Relaxed point defects in CdS (F-43m)

Each is one defect in a periodic cell, named by the atoms that it adds and removes. Nearby atoms may have rearranged, and its site needn't be the most stable one. Unless it was free, the lattice is the bulk crystal's, which may come from another functional.

One interstitial B atom (BCd32S32, net moment 0.5 μB), relaxed in r2SCAN with the lattice free:
65
Lattice="-0.0004 -0.0763 11.6499 -0.0001 -11.6499 0.0763 12.0787 -11.5737 -11.5731" pbc="T T T"
Cd 12.034 -14.537 -8.658
Cd 9.106 -11.599 -8.66
Cd 12.034 -20.312 -8.585
Cd 9.116 -17.424 -8.622
S 7.639 -18.891 -7.155
S 10.587 -21.801 -7.088
S 10.549 -15.9 -7.098
S 7.656 -13.041 -7.122
Cd 12.034 -17.461 -5.734
Cd 6.162 -17.385 -5.738
Cd 9.006 -8.794 -5.678
Cd 9.205 -14.335 -5.533
S 7.087 -9.974 -4.499
S 10.587 -18.958 -4.245
S 7.656 -15.925 -4.238
S 10.933 -12.823 -4.02
Cd 5.869 -14.734 -2.864
Cd 9.106 -17.463 -2.797
Cd 3.109 -11.638 -2.835
Cd 7.972 -11.638 -2.835
B 10.126 -11.638 -2.835
Cd 5.869 -8.541 -2.806
S 10.933 -22.103 -1.574
S 7.656 -19 -1.356
S 1.497 -7.26 -1.372
S 4.531 -4.537 -1.374
S 10.587 -15.967 -1.349
S 1.75 -13.168 -1.305
S 4.527 -10.139 -1.337
S 7.086 -13.301 -1.171
Cd 9.205 -8.94 -0.137
Cd 9.006 -14.481 0.008
Cd 6.161 -17.54 0.145
Cd 12.034 -17.464 0.14
Cd 0.186 -11.796 0.126
Cd 3.003 -8.699 0.104
Cd 3.156 -14.672 0.199
Cd 5.868 -11.608 0.262
S 10.548 -19.025 1.504
S 10.587 -13.124 1.494
S 1.497 -10.174 1.542
S 7.656 -10.235 1.452
S 4.591 -7.292 1.511
S 1.512 -4.409 1.51
S 7.639 -16.034 1.561
S 4.531 -13.175 1.715
Cd 6.161 -8.734 2.912
Cd 2.939 -11.676 2.99
Cd 3.052 -5.851 2.952
Cd 6.161 -14.617 3.067
S 4.531 -10.177 4.265
S 1.511 -7.292 4.393
S 1.497 -1.528 4.361
S 4.591 -16.06 4.469
Cd 5.868 -11.743 5.718
Cd 3.156 -8.679 5.78
Cd 3.002 -3.003 5.799
Cd 0.186 -11.555 5.853
S 4.527 -13.212 7.317
S 1.749 -10.184 7.285
S 4.531 -7.164 7.278
S 1.497 -4.442 7.275
Cd 0.186 -8.753 8.656
Cd 2.939 -5.889 8.777
Cd 0.186 -3.025 8.897

One interstitial Al atom (AlCd32S32), relaxed in r2SCAN with the lattice free:
65
Lattice="-0.1382 0.0721 11.756 0.1383 -11.756 -0.0722 12.1437 -11.9653 -11.9653" pbc="T T T"
Cd 12.235 -23.581 -11.872
Cd 12.138 -17.679 -11.88
S 10.688 -19.196 -10.435
S 10.655 -13.383 -10.427
Cd 9.167 -17.743 -8.982
Cd 9.161 -11.871 -9.006
Cd 12.138 -20.641 -8.918
S 10.742 -22.205 -7.494
S 10.655 -16.276 -7.516
S 7.704 -13.332 -7.537
Cd 9.244 -20.67 -6.131
Cd 9.145 -14.815 -6.054
Cd 6.245 -11.828 -6.049
Cd 6.111 -6.027 -5.957
S 10.655 -19.187 -4.622
S 7.704 -16.298 -4.571
S 7.678 -10.354 -4.577
S 10.566 -13.304 -4.543
S 4.593 -7.341 -4.363
Cd 12.097 -20.56 -3.064
Cd 9.161 -17.767 -3.11
Cd 6.245 -14.809 -3.067
Cd 9.084 -11.826 -3.065
Cd 6.09 -8.976 -3.088
Cd 3.073 -5.838 -2.94
S 4.994 -11.191 -2.43
Al 2.848 -10.748 -1.988
S 10.604 -16.183 -1.688
S 10.638 -22.078 -1.634
S 7.678 -13.338 -1.593
S 7.464 -7.434 -1.577
S 4.648 -16.092 -1.543
S 1.763 -12.916 -1.522
Cd 9.116 -20.618 -0.174
Cd 9.105 -14.819 -0.153
Cd 6.09 -11.849 -0.215
Cd 2.742 -8.938 -0.177
Cd 3.175 -14.603 -0.074
Cd 5.93 -5.98 -0.107
S 4.403 -7.528 1.233
S 7.557 -16.243 1.273
S 7.464 -10.338 1.327
S 4.594 -13.124 1.42
S 1.54 -4.281 1.502
S 1.447 -10.212 1.692
Cd 6.111 -14.718 2.734
Cd 2.963 -6.051 2.71
Cd 5.93 -8.868 2.781
Cd 3.073 -11.7 2.923
Cd 0.013 -2.859 2.993
S 4.554 -4.641 4.12
S 7.419 -7.416 4.274
S 1.636 -13.187 4.438
S 4.51 -10.231 4.425
S 1.54 -7.259 4.479
Cd 3.011 -3.272 5.489
Cd 0.098 -11.705 5.9
Cd 3.037 -8.762 5.914
Cd 0.013 -5.768 5.902
S 4.799 -13.636 6.809
S 1.497 -4.251 7.33
S 1.625 -10.211 7.601
Cd 2.63 -12.795 7.65
Cd -0.041 -2.789 8.812
S 1.309 -6.997 10.305

One interstitial H atom (Cd32HS32, net moment 1 μB), relaxed in r2SCAN with the lattice free:
65
Lattice="0.0027 0.003 -11.7611 11.7598 -0.0035 -0.0027 11.766 -11.7603 -11.7608" pbc="T T T"
S 13.231 -10.29 -21.995
S 19.118 -10.286 -22.041
Cd 11.752 -8.802 -20.558
S 16.183 -10.285 -19.105
S 22.048 -10.29 -19.106
Cd 8.824 -8.81 -17.637
Cd 14.709 -8.813 -17.646
Cd 11.759 -5.877 -17.634
S 13.235 -10.285 -16.188
S 19.118 -10.289 -16.174
S 10.302 -7.355 -16.16
S 16.176 -7.345 -16.17
Cd 14.691 -11.738 -14.679
Cd 11.78 -8.829 -14.68
Cd 17.66 -8.807 -14.709
Cd 8.827 -5.878 -14.703
Cd 14.714 -5.862 -14.709
Cd 11.758 -2.942 -14.702
S 16.218 -10.293 -13.232
S 22.03 -10.287 -13.227
S 7.356 -7.337 -13.225
S 13.227 -7.302 -13.232
S 4.419 -4.402 -13.225
S 10.286 -4.403 -13.229
S 7.355 -1.472 -13.229
S 13.232 -1.488 -13.227
H 13.312 -10.196 -13.116
Cd 11.783 -11.735 -11.769
Cd 14.662 -8.859 -11.795
Cd 20.573 -8.813 -11.753
Cd 17.63 -5.89 -11.755
Cd 8.822 -2.937 -11.753
Cd 14.706 -2.946 -11.755
Cd 11.75 -5.86 -11.747
Cd 5.898 -0.007 -11.747
S 16.145 -7.376 -10.316
S 10.29 -7.344 -10.283
S 7.347 -4.411 -10.289
S 13.233 -4.405 -10.281
S 4.414 -1.468 -10.284
S 10.3 -1.458 -10.3
Cd 17.63 -8.815 -8.83
Cd 8.816 -5.875 -8.814
Cd 14.706 -5.89 -8.831
Cd 5.882 -2.942 -8.814
Cd 11.756 -2.933 -8.821
Cd 2.954 -0.009 -8.798
Cd 8.824 -0.003 -8.821
S 19.106 -7.353 -7.353
S 16.167 -4.415 -7.353
S 13.233 -7.34 -7.344
S 10.29 -4.407 -7.348
S 7.349 -1.468 -7.347
S 13.229 -1.475 -7.345
Cd 5.881 -5.876 -5.88
Cd 2.945 -2.936 -5.874
Cd 8.818 -2.94 -5.878
Cd 5.877 -0.002 -5.872
Cd 11.755 -0.003 -5.885
S 7.349 -4.408 -4.407
S 13.229 -4.407 -4.412
S 4.399 -1.458 -4.398
S 10.289 -1.47 -4.409
Cd 5.876 -2.933 -2.942
Cd 8.813 -0.004 -2.943
